Relaxed structures from a DFT study of an O vacancy near the interface of amorphous HfO2 on amorphous In3GaZn2O8

They can include metastable forms and reference structures, such as a clean host or a free molecule. Learned potentials proposed many of the starting structures, and made any amorphous part.

A reaction's end (Ga10HHf40In30O159Zn20, charge +1), relaxed in r2SCAN:
260
Lattice="11 0 0 0 11 0 0 0 26.6804" pbc="T T T"
O 7.964 0.988 0.01
In 1.77 9.248 0.241
O 4.349 5.757 0.319
Ga 0.843 4.099 0.731
O 3.586 8.358 0.723
H 4.787 0.293 0.809
O 10.482 5.41 0.901
In 9.654 1.827 0.974
Zn 5.014 1.916 1.098
O 0.416 7.797 1.12
O 6.96 9.774 1.332
O 7.021 5.315 1.435
Zn 6.878 7.385 1.407
O 8.825 7.426 1.625
In 9.778 9.345 1.804
O 0.582 2.627 1.91
O 0.791 10.211 1.908
In 1.892 0.983 2.047
O 1.94 5.083 1.954
In 3.691 6.536 2.098
In 4.913 9.573 2.054
Zn 7.234 0.476 2.215
O 9.214 0.283 2.443
In 8.891 5.271 2.358
Ga 0.755 6.477 2.419
O 3.554 2.215 2.454
O 6.411 2.304 2.5
Zn 5.946 4.152 2.496
O 9.14 3.177 2.767
O 5.402 7.626 2.771
O 3.181 10.458 2.981
Zn 3.018 3.863 3.306
O 2.151 7.37 3.264
O 4.603 5.055 3.467
O 5.825 10.799 3.604
O 10.515 5.939 3.655
In 1.607 9.27 3.753
Zn 4.288 0.946 3.868
O 10.342 9.078 3.91
Zn 7.734 2.438 3.985
In 10.991 3.385 4.001
O 0.701 1.266 4.239
O 7.896 5.634 4.242
In 9.957 0.108 4.524
In 5.778 6.613 4.68
In 9.248 7.389 4.682
O 1.844 3.981 4.791
O 7.3 8.137 4.843
O 8.05 0.725 4.96
In 6.663 9.976 5.355
O 3.495 1.374 5.512
O 9.788 3.671 5.644
O 7.04 3.115 5.684
O 3.842 6.932 5.68
O 1.876 9.301 5.798
Ga 8.082 4.667 5.869
In 1.543 1.174 6.242
In 2.613 5.284 6.237
O 6.324 5.538 6.369
O 4.763 9.724 6.352
O 10.683 0.048 6.519
O 9.897 7.956 6.561
Ga 3.385 8.476 6.569
Ga 4.259 0.426 6.919
Zn 5.494 3.602 6.887
In 7.636 1.457 6.982
Zn 0.329 9.175 6.995
O 7.498 10.378 7.221
O 5.572 1.584 7.419
O 3.826 4.254 7.514
O 8.825 5.33 7.452
O 1.008 5.561 7.471
In 10.583 3.998 7.677
O 2.729 0.311 7.906
O 0.861 2.28 7.922
Ga 9.145 7.07 7.95
O 9.096 2.346 8.092
Zn 6.361 6.077 8.185
O 2.868 8.096 8.3
In 10.32 0.586 8.568
O 6.338 4.092 8.801
O 7.535 7.574 8.751
O 0.504 9.768 8.868
Zn 1.467 6.734 8.986
In 7.032 9.691 9.105
O 10.416 7.038 9.291
Zn 5.424 1.326 9.437
Zn 2.132 1.956 9.364
In 2.639 9.816 9.53
In 4.316 4.47 9.574
O 4.979 10.392 9.592
O 7.296 1.214 9.697
O 9.061 10.04 9.738
In 8.023 3.377 9.758
O 10.054 4.26 9.803
O 5.276 6.437 9.828
O 3.989 2.452 9.891
O 2.647 5.656 10.241
Ga 10.515 8.808 10.267
O 10.444 1.213 10.52
O 2.316 0.471 10.746
O 1.339 8.022 10.722
Ga 9.807 5.922 10.788
In 7.011 7.075 11.011
In 3.755 7.219 11.084
O 1.658 2.976 11.197
O 8.008 5.271 11.166
O 6.648 9.104 11.176
In 8.538 0.579 11.252
O 9.169 7.673 11.34
In 10.611 3.046 11.591
O 3.546 9.171 11.603
Ga 5.152 10.14 11.565
O 8.501 2.704 11.768
Zn 0.769 0.395 11.857
In 3.562 1.931 11.94
O 4.058 4.087 12.088
In 2.033 4.805 12.118
O 10.81 9.703 12.087
O 5.438 0.9 12.229
O 10.872 5.255 12.19
O 5.382 6.779 12.536
In 1.343 8.355 12.801
Zn 8.061 4.226 12.9
O 8.074 10.714 13.042
In 9.13 8.809 13.109
O 10.814 1.521 13.156
O 2.575 6.599 13.22
Ga 4.991 5.115 13.255
O 2.603 1.002 13.576
O 5.205 9.864 13.682
O 6.403 4.102 13.785
O 10.707 7.519 13.896
O 1.226 3.94 13.969
Zn 5.864 8.055 13.981
O 7.717 7.706 14.066
Hf 6.363 0.425 14.214
Zn 3.378 10.374 14.34
O 9.196 4.615 14.417
Hf 10.977 5.602 14.39
Zn 9.766 0.731 14.667
Hf 1.175 2.043 14.692
O 2.234 8.777 14.7
O 4.323 5.296 14.998
O 5.195 1.933 15.081
Hf 3.141 6.98 15.345
O 8.079 0.415 15.403
O 0.471 10.955 15.381
Zn 8.288 6.712 15.554
O 10.417 2.434 15.67
O 4.893 7.98 15.67
Hf 5.823 3.891 15.753
O 1.487 5.921 15.858
O 2.456 2.392 16.232
O 5.851 10.772 16.186
O 9.995 5.957 16.277
O 3.105 10.732 16.297
O 7.483 2.791 16.37
Hf 9.24 3.873 16.43
O 6.969 5.435 16.374
Hf 1.351 9.742 16.647
Hf 4.339 1.215 16.838
O 7.635 7.936 17.046
Hf 5.812 8.939 17.198
Hf 7.788 0.906 17.318
O 4.676 3.404 17.341
O 2.523 7.828 17.314
O 10.803 8.289 17.375
O 0.122 4.104 17.607
Hf 0.635 6.417 17.671
O 9.487 10.67 17.663
Hf 1.998 3.309 17.92
O 8.606 4.625 18.236
O 5.944 1.277 18.32
O 9.225 2.055 18.277
Hf 7.066 6.015 18.339
Hf 9.037 8.795 18.328
O 5.295 7.38 18.414
O 4.487 9.894 18.535
O 7.226 10.022 18.515
O 1.286 10.649 18.475
O 3.356 1.883 18.673
O 2.184 5.176 18.729
O 0.878 2.113 19.126
Hf 10.474 0.542 19.238
Hf 3.561 8.13 19.291
Hf 5.232 3.003 19.421
Hf 10.033 3.652 19.438
O 5.968 4.823 19.36
O 10.662 5.845 19.517
O 8.344 7.167 19.481
O 1.443 7.694 19.722
O 9.983 9.465 20.02
Hf 5.92 10.714 20.032
Hf 2.504 0.634 20.056
O 6.788 2.429 20.539
Hf 1.512 5.762 20.639
O 4.511 1.029 20.721
O 9.82 1.915 20.735
O 3.608 6.623 20.665
O 2.734 9.661 20.708
O 8.716 4.458 20.771
O 5.151 9.066 20.939
O 0.649 0.151 21.002
O 0.494 3.97 21.036
O 4.24 3.693 21.104
Hf 9.285 6.319 21.13
Hf 0.704 9.05 21.18
O 7.387 10.707 21.349
O 2.299 1.891 21.687
O 0.085 6.963 21.894
Hf 7.48 3.446 22.024
Hf 0.333 2.122 22.064
O 8.029 7.598 22.07
Hf 4.392 5.484 22.174
O 6.4 5.17 22.37
O 2.259 5.624 22.532
Hf 3.928 9.086 22.539
Hf 4.138 2.163 22.595
Hf 8.236 9.523 22.592
O 1.97 8.537 22.803
O 10.235 9.409 22.812
O 4.202 0.005 23.097
O 8.827 5.356 23.106
O 6.157 2.293 23.308
O 8.849 2.583 23.349
O 4.834 7.342 23.27
O 4.026 4.042 23.591
O 0.586 0.667 23.73
O 0.411 3.239 23.8
Hf 7.221 6.585 23.78
Hf 1.348 6.856 23.809
O 7.247 8.675 24.166
O 8.545 10.895 24.29
O 3.155 1.836 24.476
Hf 9.712 4.191 24.539
Hf 10.491 10.26 24.695
Hf 7.482 1.733 24.775
O 3.729 9.178 24.834
O 10.925 5.9 24.903
O 5.725 5.717 24.964
O 2.802 6.293 25.044
Hf 4.039 0.127 25.136
O 0.573 8.511 25.241
O 6.022 0.197 25.254
Hf 1.155 1.914 25.261
O 8.039 3.532 25.534
O 8.383 6.33 25.487
Hf 3.877 4.324 25.561
Hf 4.498 7.373 25.571
Hf 7.334 9.789 25.982
O 10.863 0.569 26.214
O 10.608 3.139 26.202
O 5.288 3.12 26.331
O 2.185 3.51 26.271
Zn 6.747 4.716 26.317
Hf 10.033 7.092 26.34
O 9.31 9.167 26.284
O 6.178 8.116 26.388
O 2.427 0.296 26.485

A reaction's end (Ga10HHf40In30O159Zn20, charge +1), relaxed in r2SCAN:
260
Lattice="11 0 0 0 11 0 0 0 26.6804" pbc="T T T"
O 8.008 0.98 0.002
In 1.78 9.278 0.246
O 4.418 5.551 0.269
H 5.383 8.657 0.341
O 3.522 8.178 0.509
Ga 0.923 4.092 0.715
O 10.554 5.419 0.898
In 9.694 1.867 0.99
Zn 5.009 1.647 1.136
O 0.445 7.843 1.129
O 7.461 9.688 1.375
O 6.995 5.518 1.587
O 8.936 7.424 1.725
Zn 7.011 7.704 1.788
In 9.786 9.424 1.801
O 2.023 5.112 1.892
O 0.874 10.249 1.946
O 0.602 2.703 1.972
In 3.777 6.583 1.975
In 4.747 9.923 2.127
Zn 7.286 0.409 2.28
Zn 5.955 4.141 2.397
In 8.926 5.31 2.354
Ga 0.816 6.484 2.375
O 9.304 0.396 2.5
In 1.806 1.053 2.456
O 3.577 2.235 2.474
O 6.416 2.304 2.463
O 9.136 3.236 2.772
O 5.303 7.873 2.77
O 2.227 7.369 3.208
Zn 3.064 3.958 3.261
O 4.665 5.141 3.404
O 3.103 10.568 3.362
O 10.617 5.91 3.655
O 5.892 10.892 3.716
O 10.383 9.122 3.933
In 1.618 9.184 3.863
Zn 4.403 1.126 3.962
Zn 7.743 2.446 3.965
In 10.985 3.561 4.021
O 0.687 1.399 4.328
O 7.99 5.69 4.271
In 9.998 0.148 4.58
In 5.758 6.658 4.649
In 9.288 7.409 4.656
O 7.311 8.175 4.715
O 1.901 4.02 4.775
O 8.099 0.759 4.99
In 6.696 9.969 5.412
O 3.548 1.512 5.585
O 7.046 3.133 5.667
O 9.8 3.718 5.688
O 3.886 6.934 5.76
Ga 8.084 4.695 5.87
O 1.876 9.101 5.919
In 1.579 1.325 6.291
In 2.63 5.295 6.255
O 6.326 5.555 6.325
O 4.781 9.732 6.414
O 10.769 0.082 6.557
O 9.854 8.005 6.554
Ga 3.44 8.452 6.69
Ga 4.28 0.45 6.933
Zn 5.492 3.598 6.861
In 7.655 1.489 6.982
Zn 0.311 9.184 7.038
O 7.551 10.398 7.247
O 5.605 1.587 7.446
O 3.833 4.24 7.518
O 8.785 5.364 7.482
O 1.006 5.603 7.464
In 10.561 4.049 7.712
O 2.723 0.341 7.873
Ga 9.111 7.117 7.946
O 0.871 2.361 7.968
O 9.108 2.353 8.114
Zn 6.427 6.055 8.15
O 3.002 8.095 8.488
In 10.331 0.598 8.596
O 7.513 7.62 8.745
O 6.363 4.064 8.776
O 0.533 9.765 8.914
Zn 1.398 6.715 9.019
In 7.044 9.737 9.133
O 10.379 7.059 9.282
Zn 2.086 2.076 9.443
Zn 5.44 1.354 9.467
In 2.645 9.954 9.51
In 4.354 4.454 9.571
O 4.95 10.427 9.597
O 7.307 1.193 9.728
In 8.033 3.378 9.777
O 10.051 4.283 9.825
O 5.334 6.392 9.765
O 9.085 10.058 9.759
O 3.988 2.458 9.915
O 2.672 5.647 10.203
Ga 10.515 8.807 10.302
O 10.462 1.252 10.537
In 3.751 7.363 10.684
O 2.295 0.542 10.769
Ga 9.79 5.947 10.799
O 1.274 7.905 10.772
In 6.985 7.085 11.04
O 1.646 3.03 11.214
O 7.991 5.288 11.166
O 6.587 9.101 11.155
In 8.574 0.601 11.282
O 9.147 7.692 11.347
O 3.482 9.18 11.56
Ga 5.106 10.151 11.575
In 10.61 3.082 11.652
O 8.498 2.725 11.786
Zn 0.763 0.401 11.895
In 3.556 1.966 11.98
O 4.035 4.097 12.102
In 2.036 4.87 12.096
O 10.818 9.703 12.098
O 5.418 0.912 12.229
O 10.86 5.285 12.193
O 5.231 6.825 12.456
In 1.336 8.335 12.82
Zn 8.083 4.269 12.912
O 8.036 10.688 13.024
In 9.11 8.808 13.13
O 10.769 1.515 13.172
Ga 4.976 5.165 13.224
O 2.271 6.495 13.447
O 2.57 1 13.58
O 5.158 9.865 13.648
O 6.401 4.162 13.745
O 1.183 3.906 13.945
Zn 5.792 8.04 13.931
O 10.656 7.566 13.955
O 7.649 7.654 13.988
Hf 6.345 0.408 14.199
O 9.236 4.647 14.411
Hf 0.044 5.642 14.4
Zn 3.352 10.376 14.356
Zn 9.745 0.732 14.7
Hf 1.147 2.046 14.702
O 2.227 8.775 14.721
O 5.195 1.94 15.04
O 4.331 5.308 14.986
O 8.058 0.366 15.395
Hf 3.103 6.943 15.38
O 0.447 10.95 15.371
Zn 8.285 6.709 15.498
O 4.862 7.978 15.642
O 10.389 2.423 15.703
Hf 5.837 3.886 15.709
O 1.492 5.836 15.956
O 2.446 2.431 16.22
O 5.805 10.76 16.15
O 7.497 2.769 16.334
O 9.992 5.97 16.291
O 3.068 10.761 16.302
Hf 9.227 3.905 16.42
O 7.013 5.401 16.354
Hf 1.323 9.733 16.627
Hf 4.329 1.234 16.808
O 7.622 7.92 17.009
Hf 5.794 8.924 17.162
Hf 7.781 0.895 17.309
O 4.73 3.39 17.314
O 2.506 7.821 17.316
O 10.789 8.284 17.362
O 0.06 4.076 17.639
O 9.484 10.652 17.646
Hf 0.596 6.411 17.705
Hf 1.932 3.291 17.922
O 5.939 1.258 18.292
O 8.569 4.582 18.257
Hf 7.046 5.996 18.322
Hf 9.017 8.779 18.299
O 9.164 1.998 18.362
O 5.276 7.349 18.365
O 4.475 9.866 18.512
O 7.216 10.007 18.482
O 1.264 10.624 18.46
O 3.334 1.888 18.638
O 2.16 5.141 18.733
O 0.831 2.068 19.124
Hf 3.535 8.1 19.235
Hf 10.44 0.499 19.26
Hf 5.236 2.982 19.388
O 5.949 4.822 19.374
Hf 9.989 3.608 19.466
O 10.621 5.808 19.532
O 8.322 7.143 19.465
O 1.396 7.647 19.689
Hf 2.503 0.583 19.995
O 9.974 9.436 19.991
Hf 5.928 10.682 20.016
O 6.758 2.396 20.556
Hf 1.493 5.724 20.632
O 3.584 6.625 20.638
O 4.508 1 20.653
O 2.73 9.606 20.659
O 9.8 1.878 20.82
O 8.71 4.415 20.833
O 5.178 9.023 20.896
O 0.66 0.104 20.984
O 4.202 3.659 21.048
O 0.503 3.93 21.015
Hf 9.262 6.292 21.123
Hf 0.689 9.015 21.157
O 7.391 10.675 21.344
O 2.311 1.852 21.612
O 0.066 6.911 21.896
Hf 0.384 2.083 22.048
Hf 7.459 3.371 22.069
Hf 4.399 5.435 22.094
O 8.03 7.603 22.067
O 6.411 5.113 22.354
Hf 4.138 2.136 22.525
O 2.267 5.58 22.503
Hf 3.925 9.006 22.461
Hf 8.219 9.537 22.645
O 1.963 8.474 22.757
O 10.233 9.376 22.778
O 4.181 10.955 22.972
O 8.837 5.354 23.165
O 4.837 7.241 23.194
O 6.073 2.259 23.322
O 8.621 2.628 23.617
O 4.063 4.044 23.561
O 0.63 0.627 23.701
Hf 7.249 6.577 23.72
O 0.329 3.166 23.791
Hf 1.315 6.803 23.773
O 7.199 8.643 24.217
O 8.586 10.782 24.326
O 3.179 1.832 24.392
Hf 9.686 4.137 24.611
O 3.845 9.089 24.676
Hf 10.532 10.221 24.667
O 10.908 5.864 24.899
Hf 4.049 0.056 24.98
O 5.799 5.719 24.953
O 2.788 6.201 25.003
Hf 7.157 2.013 25.092
O 0.618 8.441 25.203
Hf 1.19 1.843 25.26
O 5.991 0.163 25.372
Hf 4.417 7.237 25.407
Hf 3.995 4.12 25.545
O 8.369 6.472 25.528
O 8.041 3.694 25.835
Hf 7.475 9.867 25.965
O 10.888 0.54 26.209
O 5.375 2.745 26.176
O 10.675 3.117 26.224
O 2.459 0.177 26.25
O 2.255 3.432 26.261
Hf 10.114 7.111 26.34
O 9.419 9.141 26.259
Zn 6.983 5.232 26.41
O 6.075 8.22 26.492

A reaction's end (Ga10HHf40In30O159Zn20, charge +1), relaxed in HSE06:
260
Lattice="11 0 0 0 11 0 0 0 26.6804" pbc="T T T"
In 1.772 9.235 0.238
O 4.341 5.804 0.318
Ga 0.832 4.091 0.741
O 3.594 8.386 0.716
H 4.786 0.308 0.788
O 10.483 5.417 0.907
In 9.667 1.809 0.971
Zn 5.042 1.927 1.121
O 0.416 7.805 1.112
O 6.926 9.819 1.324
O 7.055 5.318 1.433
Zn 6.878 7.377 1.398
O 8.827 7.452 1.607
In 9.798 9.353 1.801
In 1.945 0.969 1.933
O 0.609 2.589 1.898
O 1.934 5.094 1.942
O 0.799 10.218 1.898
In 3.695 6.555 2.099
In 4.914 9.576 2.058
Zn 7.231 0.457 2.295
O 9.216 0.279 2.439
In 8.911 5.279 2.372
Ga 0.756 6.487 2.412
O 3.559 2.206 2.466
O 6.449 2.314 2.506
Zn 5.964 4.163 2.486
O 9.187 3.188 2.772
O 5.402 7.635 2.771
O 3.174 10.457 2.949
O 2.154 7.401 3.227
Zn 3.018 3.876 3.278
O 4.611 5.068 3.442
O 10.498 6.012 3.642
O 5.796 10.787 3.633
In 1.603 9.287 3.735
Zn 4.236 0.924 3.89
O 10.336 9.098 3.906
Zn 7.771 2.459 3.993
In 0.012 3.334 4.021
O 7.903 5.64 4.242
O 0.66 1.27 4.305
In 9.947 0.101 4.538
In 5.769 6.613 4.681
In 9.236 7.411 4.676
O 1.84 4.032 4.753
O 7.287 8.139 4.844
O 8.044 0.714 4.95
In 6.642 9.964 5.369
O 3.455 1.329 5.544
O 9.802 3.693 5.637
O 7.061 3.117 5.691
O 3.823 6.924 5.676
O 1.861 9.306 5.776
Ga 8.092 4.674 5.865
In 2.601 5.273 6.239
In 1.521 1.1 6.279
O 6.329 5.544 6.355
O 4.748 9.712 6.358
O 10.652 0.014 6.54
O 9.894 7.92 6.558
Ga 3.362 8.472 6.556
Ga 4.252 0.407 6.947
Zn 5.509 3.604 6.895
In 7.628 1.451 6.97
Zn 0.316 9.154 6.996
O 7.47 10.384 7.221
O 5.569 1.579 7.404
O 3.842 4.281 7.505
O 8.822 5.308 7.46
O 1.016 5.513 7.489
In 10.578 3.968 7.673
O 2.727 0.272 7.932
O 0.851 2.245 7.924
Ga 9.15 7.04 7.952
O 9.092 2.319 8.074
Zn 6.361 6.062 8.182
O 2.821 8.1 8.276
In 10.296 0.57 8.579
O 7.538 7.559 8.739
O 6.338 4.089 8.809
O 0.473 9.756 8.877
Zn 1.468 6.712 8.995
In 7.038 9.662 9.098
O 10.412 7.02 9.296
Zn 5.434 1.334 9.431
Zn 2.127 1.931 9.372
In 2.602 9.781 9.548
In 4.306 4.467 9.559
O 5.033 10.4 9.571
O 7.304 1.271 9.72
O 9.037 10.044 9.746
In 8.027 3.372 9.753
O 10.041 4.24 9.796
O 5.267 6.419 9.832
O 3.986 2.457 9.89
O 2.657 5.653 10.259
Ga 10.498 8.798 10.274
O 10.43 1.197 10.525
O 1.321 8.029 10.731
O 2.314 0.448 10.753
Ga 9.802 5.905 10.787
In 7.001 7.051 10.992
In 3.77 7.185 11.125
O 1.651 2.965 11.193
O 8.009 5.269 11.163
O 6.642 9.065 11.165
In 8.524 0.593 11.252
O 9.163 7.662 11.331
O 3.574 9.149 11.533
Ga 5.163 10.13 11.532
In 10.613 3.03 11.58
O 8.519 2.711 11.768
Zn 0.756 0.382 11.86
In 3.559 1.918 11.929
O 4.04 4.066 12.11
In 2.03 4.784 12.118
O 10.797 9.687 12.099
O 5.424 0.883 12.217
O 10.874 5.234 12.178
O 5.395 6.748 12.541
In 1.306 8.314 12.803
Zn 8.05 4.214 12.903
O 8.052 10.704 13.019
In 9.11 8.802 13.085
O 10.824 1.523 13.161
O 2.59 6.596 13.193
Ga 4.976 5.095 13.268
O 2.613 1.01 13.57
O 5.196 9.861 13.672
O 6.392 4.09 13.789
O 10.684 7.491 13.877
O 1.233 3.941 13.964
Zn 5.863 8.053 13.969
O 7.721 7.748 14.098
Hf 6.36 0.413 14.202
Zn 3.369 10.369 14.333
O 9.186 4.615 14.422
Hf 10.968 5.582 14.383
Zn 9.782 0.751 14.694
Hf 1.188 2.039 14.686
O 2.221 8.769 14.676
O 4.324 5.299 15.008
O 5.207 1.924 15.085
Hf 3.136 6.986 15.344
O 8.077 0.433 15.386
O 0.487 10.967 15.396
Zn 8.289 6.716 15.559
O 10.435 2.456 15.665
O 4.888 7.979 15.664
Hf 5.829 3.887 15.758
O 1.481 5.924 15.841
O 2.461 2.39 16.236
O 5.863 10.771 16.187
O 10.001 5.951 16.271
O 3.113 10.727 16.292
O 7.486 2.792 16.379
Hf 9.24 3.874 16.437
O 6.976 5.428 16.379
Hf 1.364 9.742 16.656
Hf 4.342 1.218 16.837
O 7.633 7.927 17.064
Hf 5.808 8.934 17.192
Hf 7.781 0.904 17.308
O 4.687 3.384 17.337
O 2.509 7.83 17.296
O 10.797 8.29 17.382
O 0.121 4.109 17.612
Hf 0.634 6.417 17.657
O 9.469 10.673 17.669
Hf 1.993 3.31 17.916
O 8.616 4.636 18.237
O 5.945 1.269 18.328
O 9.232 2.06 18.263
Hf 7.07 6.018 18.34
Hf 9.034 8.798 18.336
O 5.297 7.383 18.414
O 4.487 9.889 18.524
O 7.217 10.016 18.512
O 1.281 10.66 18.474
O 3.357 1.895 18.674
O 2.176 5.177 18.719
O 0.883 2.117 19.127
Hf 10.473 0.552 19.231
O 5.967 4.816 19.337
Hf 3.585 8.133 19.325
Hf 5.237 3 19.425
Hf 10.033 3.66 19.437
O 10.671 5.861 19.518
O 8.345 7.173 19.491
O 1.469 7.705 19.735
O 9.989 9.477 20.018
Hf 5.899 10.701 20.016
Hf 2.494 0.652 20.057
O 6.788 2.442 20.546
Hf 1.516 5.773 20.633
O 4.505 1.028 20.716
O 9.824 1.924 20.722
O 3.61 6.599 20.665
O 2.722 9.685 20.718
O 8.716 4.468 20.767
O 5.103 9.041 20.907
O 0.644 0.168 20.995
O 0.49 3.98 21.028
O 4.263 3.696 21.123
Hf 9.292 6.323 21.129
Hf 0.706 9.063 21.178
O 7.346 10.668 21.351
O 2.299 1.903 21.689
O 0.093 6.973 21.89
Hf 7.472 3.469 22.024
Hf 0.33 2.136 22.054
O 8.044 7.601 22.08
Hf 4.385 5.488 22.198
O 6.397 5.193 22.377
O 2.254 5.631 22.532
Hf 3.918 9.101 22.545
Hf 4.142 2.167 22.597
Hf 8.24 9.524 22.595
O 1.972 8.546 22.804
O 10.243 9.415 22.811
O 4.218 0.015 23.1
O 8.824 5.359 23.097
O 6.162 2.307 23.307
O 8.85 2.601 23.337
O 4.828 7.361 23.266
O 4.023 4.042 23.609
O 0.573 0.687 23.719
O 0.395 3.253 23.797
Hf 7.227 6.594 23.78
Hf 1.345 6.866 23.804
O 7.263 8.681 24.171
O 8.557 10.896 24.27
O 3.146 1.827 24.477
Hf 9.7 4.213 24.545
Hf 10.499 10.271 24.69
Hf 7.506 1.731 24.75
O 3.736 9.196 24.825
O 10.926 5.916 24.905
O 5.723 5.743 24.968
O 2.811 6.316 25.036
Hf 4.05 0.137 25.138
O 6.033 0.215 25.247
Hf 1.146 1.942 25.237
O 0.582 8.527 25.243
O 8.025 3.537 25.51
O 8.397 6.315 25.476
Hf 3.86 4.365 25.573
Hf 4.508 7.399 25.571
Hf 7.344 9.813 25.989
O 10.887 0.582 26.2
O 10.595 3.146 26.207
O 2.171 3.526 26.262
Zn 6.742 4.714 26.316
Hf 10.027 7.101 26.348
O 9.319 9.182 26.282
O 5.253 3.184 26.39
O 6.188 8.138 26.389
O 2.44 0.284 26.496
O 8.006 0.989 26.648
